Relaxed surfaces of Nb2V2C3 (C2/m)

Miller indices refer to the conventional cell with roughly a = 10.4 Å, b = 3.1 Å, c = 5.3 Å, beta = 106.4°. A slab's termination, or an adsorbate's site, needn't be the most stable one. Unless it was free, the lattice is the bulk crystal's, which may come from another functional.

A (31-1) slab (12 C, 8 Nb and 8 V atoms), relaxed in r2SCAN:
28
Lattice="6.0575 0 0 2.4349 5.9252 0 0 0 21.8687" pbc="T T F"
C 2.721 2.902 7.546
C 5.802 3.006 7.525
C 2.462 5.918 7.482
Nb 4.387 1.408 7.707
V 1.169 1.628 7.655
Nb 4.148 4.48 7.71
V 7.343 4.3 7.841
V 5.707 3.044 9.63
Nb 0.203 0.066 9.826
C 4.49 1.433 9.793
C 4.22 4.418 9.819
C 7.214 4.386 9.833
Nb 2.738 2.822 9.898
V 5.734 5.755 10.033
V 4.136 4.486 11.836
Nb 4.697 1.494 11.971
Nb 7.232 4.25 12.043
C 5.649 5.823 12.049
C 2.655 5.855 12.035
C 2.944 2.882 12.075
V 1.727 1.272 12.239
V 0.092 0.015 14.028
V 6.266 2.687 14.213
Nb 3.047 2.907 14.161
Nb 5.722 5.761 14.159
C 1.633 1.309 14.344
C 4.713 1.414 14.322
C 7.408 4.323 14.386

A (31-1) slab with H added as an adsorbate (12 C, 1 H, 8 Nb and 8 V atoms), relaxed in r2SCAN with the first 14 atoms held:
29
Lattice="6.0575 0 0 2.4349 5.9252 0 0 0 21.8687" pbc="T T F"
C 2.462 5.918 6.232
C 2.721 2.902 6.296
C 5.802 3.006 6.275
V 1.169 1.628 6.405
Nb 4.387 1.408 6.457
Nb 4.148 4.48 6.46
V 7.343 4.3 6.591
V 5.707 3.044 8.38
C 4.49 1.433 8.543
Nb 0.203 0.066 8.576
Nb 2.738 2.822 8.648
C 4.22 4.418 8.569
C 7.214 4.386 8.583
V 5.734 5.755 8.783
V 4.132 4.494 10.564
Nb 4.7 1.493 10.72
C 2.953 2.885 10.834
Nb 7.237 4.237 10.796
C 5.656 5.816 10.807
C 2.655 5.858 10.783
V 1.739 1.268 10.999
V 0.101 0.026 12.764
Nb 3.086 2.895 12.92
Nb 5.719 5.689 12.912
C 4.726 1.37 13.042
V 6.26 2.704 13.034
C 1.645 1.304 13.082
C 7.466 4.319 13.134
H 4.847 3.929 13.61

A (31-1) slab with H added as an adsorbate (12 C, 1 H, 8 Nb and 8 V atoms), relaxed in r2SCAN with the first 14 atoms held:
29
Lattice="6.0575 0 0 2.4349 5.9252 0 0 0 21.8687" pbc="T T F"
C 2.462 5.918 6.232
C 2.721 2.902 6.296
C 5.802 3.006 6.275
V 1.169 1.628 6.405
Nb 4.387 1.408 6.457
Nb 4.148 4.48 6.46
V 7.343 4.3 6.591
V 5.707 3.044 8.38
C 4.49 1.433 8.543
Nb 0.203 0.066 8.576
Nb 2.738 2.822 8.648
C 4.22 4.418 8.569
C 7.214 4.386 8.583
V 5.734 5.755 8.783
V 4.133 4.493 10.556
Nb 4.702 1.491 10.73
C 2.952 2.886 10.83
Nb 7.236 4.247 10.79
C 2.656 5.85 10.797
C 5.655 5.82 10.806
V 1.727 1.269 10.987
V 2.555 5.902 12.802
Nb 3.063 2.923 12.915
Nb 5.712 5.753 12.911
V 6.278 2.653 12.984
C 1.641 1.327 13.068
C 4.721 1.398 13.078
C 7.371 4.301 13.128
H 3.966 4.686 13.412
